Relaxed structures from a DFT study of atomic O adsorbed on N-terminated ε-TaN(10-11)

They can include metastable forms and reference structures, such as a clean host or a free molecule. Learned potentials proposed many of the starting structures, and made any amorphous part.

A slab (N48OTa48), relaxed in rev-vdW-DF2 with the first 56 atoms held:
97
Lattice="10.7408 0 0 0 10.4199 0 0 0 22.5" pbc="T T F"
N 3.712 1.023 6
N 9.083 3.628 6
N 3.712 6.233 6
N 9.083 8.838 6
Ta 5.541 0 6.553
Ta 0.17 2.605 6.553
Ta 5.541 5.21 6.553
Ta 0.17 7.815 6.553
Ta 2.224 0 6.961
N 7.594 0.559 6.961
Ta 7.594 2.605 6.961
N 2.224 3.164 6.961
Ta 2.224 5.21 6.961
N 7.594 5.769 6.961
Ta 7.594 7.815 6.961
N 2.224 8.374 6.961
Ta 9.648 0 7.369
Ta 4.277 2.605 7.369
Ta 9.648 5.21 7.369
Ta 4.277 7.815 7.369
N 0.735 1.023 7.922
N 6.106 3.628 7.922
N 0.735 6.233 7.922
N 6.106 8.838 7.922
N 5.292 1.023 8.447
N 10.662 3.628 8.447
N 5.292 6.233 8.447
N 10.662 8.838 8.447
Ta 7.12 0 9
Ta 1.75 2.605 9
Ta 7.12 5.21 9
Ta 1.75 7.815 9
Ta 3.803 0 9.408
N 9.174 0.559 9.408
Ta 9.174 2.605 9.408
N 3.803 3.164 9.408
Ta 3.803 5.21 9.408
N 9.174 5.769 9.408
Ta 9.174 7.815 9.408
N 3.803 8.374 9.408
Ta 0.486 0 9.816
Ta 5.857 2.605 9.816
Ta 0.486 5.21 9.816
Ta 5.857 7.815 9.816
N 2.315 1.023 10.369
N 7.685 3.628 10.369
N 2.315 6.233 10.369
N 7.685 8.838 10.369
N 6.872 1.023 10.894
N 1.501 3.628 10.894
N 6.872 6.233 10.894
N 1.501 8.838 10.894
Ta 8.7 0 11.447
Ta 3.33 2.605 11.447
Ta 8.7 5.21 11.447
Ta 3.33 7.815 11.447
N 0.014 0.551 11.85
Ta 5.39 10.407 11.846
Ta 0.021 2.592 11.85
N 5.379 3.155 11.854
Ta 5.387 5.198 11.855
N -0.001 5.758 11.877
Ta 0.018 7.8 11.864
N 5.387 8.367 11.863
Ta 2.07 0.003 12.259
Ta 7.44 2.604 12.267
Ta 2.046 5.205 12.274
Ta 7.446 7.821 12.272
N 3.907 1.022 12.791
N 9.284 3.631 12.812
N 3.894 6.235 12.802
N 9.264 8.845 12.798
N 8.415 0.999 13.315
N 3.045 3.61 13.341
N 3.055 8.825 13.321
N 8.388 6.195 13.35
Ta 10.353 0.009 13.913
Ta 4.977 2.622 13.935
Ta 4.992 7.848 13.938
Ta 10.312 5.204 13.999
Ta 6.812 5.184 14.246
Ta 6.867 0.012 14.269
N 1.641 0.587 14.309
Ta 1.494 2.591 14.263
N 7.008 3.184 14.323
N 1.615 5.806 14.327
Ta 1.525 7.829 14.251
N 7.01 8.427 14.319
Ta 3.731 0.033 14.593
Ta 9.11 2.574 14.597
Ta 3.719 5.249 14.593
Ta 9.084 7.811 14.664
N 0.04 8.806 15.109
N 5.37 0.983 15.158
N 10.737 3.52 15.178
N 5.356 6.195 15.158
O 9.643 6.239 15.615

A slab (N48OTa48), relaxed in rev-vdW-DF2 with the first 56 atoms held:
97
Lattice="10.7408 0 0 0 10.4199 0 0 0 22.5" pbc="T T F"
N 3.712 1.023 6
N 9.083 3.628 6
N 3.712 6.233 6
N 9.083 8.838 6
Ta 5.541 0 6.553
Ta 0.17 2.605 6.553
Ta 5.541 5.21 6.553
Ta 0.17 7.815 6.553
Ta 2.224 0 6.961
N 7.594 0.559 6.961
Ta 7.594 2.605 6.961
N 2.224 3.164 6.961
Ta 2.224 5.21 6.961
N 7.594 5.769 6.961
Ta 7.594 7.815 6.961
N 2.224 8.374 6.961
Ta 9.648 0 7.369
Ta 4.277 2.605 7.369
Ta 9.648 5.21 7.369
Ta 4.277 7.815 7.369
N 0.735 1.023 7.922
N 6.106 3.628 7.922
N 0.735 6.233 7.922
N 6.106 8.838 7.922
N 5.292 1.023 8.447
N 10.662 3.628 8.447
N 5.292 6.233 8.447
N 10.662 8.838 8.447
Ta 7.12 0 9
Ta 1.75 2.605 9
Ta 7.12 5.21 9
Ta 1.75 7.815 9
Ta 3.803 0 9.408
N 9.174 0.559 9.408
Ta 9.174 2.605 9.408
N 3.803 3.164 9.408
Ta 3.803 5.21 9.408
N 9.174 5.769 9.408
Ta 9.174 7.815 9.408
N 3.803 8.374 9.408
Ta 0.486 0 9.816
Ta 5.857 2.605 9.816
Ta 0.486 5.21 9.816
Ta 5.857 7.815 9.816
N 2.315 1.023 10.369
N 7.685 3.628 10.369
N 2.315 6.233 10.369
N 7.685 8.838 10.369
N 6.872 1.023 10.894
N 1.501 3.628 10.894
N 6.872 6.233 10.894
N 1.501 8.838 10.894
Ta 8.7 0 11.447
Ta 3.33 2.605 11.447
Ta 8.7 5.21 11.447
Ta 3.33 7.815 11.447
Ta 0.027 2.579 11.85
N 0.012 5.77 11.837
Ta 5.383 10.415 11.842
N 0.009 0.537 11.864
N 5.383 3.169 11.866
Ta 5.394 5.206 11.864
Ta 0.01 7.815 11.854
N 5.385 8.374 11.854
Ta 7.437 2.612 12.278
Ta 2.068 5.212 12.272
Ta 7.443 7.82 12.26
Ta 2.062 10.41 12.267
N 3.9 1.026 12.796
N 9.285 3.612 12.784
N 3.906 6.236 12.802
N 9.248 8.842 12.809
N 8.413 1.003 13.332
N 3.045 3.599 13.345
N 8.448 6.187 13.307
N 3.034 8.813 13.337
Ta 4.988 2.651 13.946
Ta 10.391 5.165 13.878
Ta 4.977 7.84 13.939
Ta 10.329 10.387 13.943
Ta 6.849 0.022 14.254
N 1.619 0.552 14.326
Ta 1.513 2.564 14.266
N 1.64 5.807 14.332
Ta 1.456 7.818 14.27
N 6.964 8.444 14.26
N 7.039 3.243 14.363
Ta 6.941 5.271 14.428
Ta 3.723 0.039 14.593
Ta 9.117 2.606 14.59
Ta 3.746 5.249 14.604
Ta 8.963 7.718 14.71
N 0.019 3.57 15.144
N 5.366 0.99 15.157
N 5.333 6.238 15.19
N 10.677 8.716 15.168
O 8.201 6.343 15.799
